Orthorhombic La2GeSi from first principles

This crystal was built from La2AlSi (Pmc21; itself a constructed crystal) by replacing Al by Ge.

Structure relaxed by r2SCAN in a DFT program. Relaxed separately: the hybrid HSE06.

Computing times, on virtual CPUs of a shared AMD EPYC server
Method | k-points | One run
r2SCAN | 9×6×4 | 1.9 min on 1 CPU
r2SCAN+SOC | 9×6×4 | 3.6 min on 2 CPUs
HSE06 | 7×5×3 | 2.3 min on 2 CPUs
HSEsol+SOC | 7×5×3 | 3.2 min on 16 CPUs
One run is the wall time to compute the 8-atom cell from scratch, at fixed geometry with those k-points, plus any analysis of its bands, orbitals and charges, which differs between methods.

The resistivity is only the part that phonons cause in a perfect, ordered crystal, by the Boltzmann equation with harmonic phonons and no thermal expansion. In tests, half of 74 compounds measured 1.1 to 2 times r2SCAN's value, or 1.2 to 2.1 times PBEsol's, in part from their defects. A quarter measured more, carbides often several times as much, and a few about a third less than was computed. With a mean free path under about 3 nm a real metal's resistivity begins to saturate. That is left out, and may be why PBEsol puts titanium's and vanadium's about 25% high. Vanadium's is 60% high in r2SCAN, which makes its coupling too strong. The mean over directions is the inverse of the mean conductivity, and is near a polycrystal's value. HSE06 tends to make a metal's bands too wide and its moments too large, so a GGA is often nearer to measurement.

Method | Formation energy (eV/atom) | Volume per atom (Å³) | Resistivity from phonons at 300 K (mean over directions), in μΩ cm
r2SCAN | −0.856 | 26.44 | 73
HSE06 | −0.882 | 26.24 | n/a

It has no band gap in r2SCAN, and the states at the Fermi level are mainly La d. It has none in HSE06 or HSEsol+SOC either.

At 0 K, r2SCAN finds no imaginary vibration in a supercell of 96 atoms.

data_La2GeSi
_symmetry_space_group_name_H-M 'Pmc21'
_symmetry_Int_Tables_number 26
_cell_length_a 4.07
_cell_length_b 6.099
_cell_length_c 8.522
_cell_angle_alpha 90
_cell_angle_beta 90
_cell_angle_gamma 90
loop_
_atom_site_label
_atom_site_fract_x
_atom_site_fract_y
_atom_site_fract_z
Ge1 0 0.6265 0.1464
Si1 0.5 0.1258 0.7163
La1 0 0.1338 0.0002
La2 0.5 0.3627 0.3612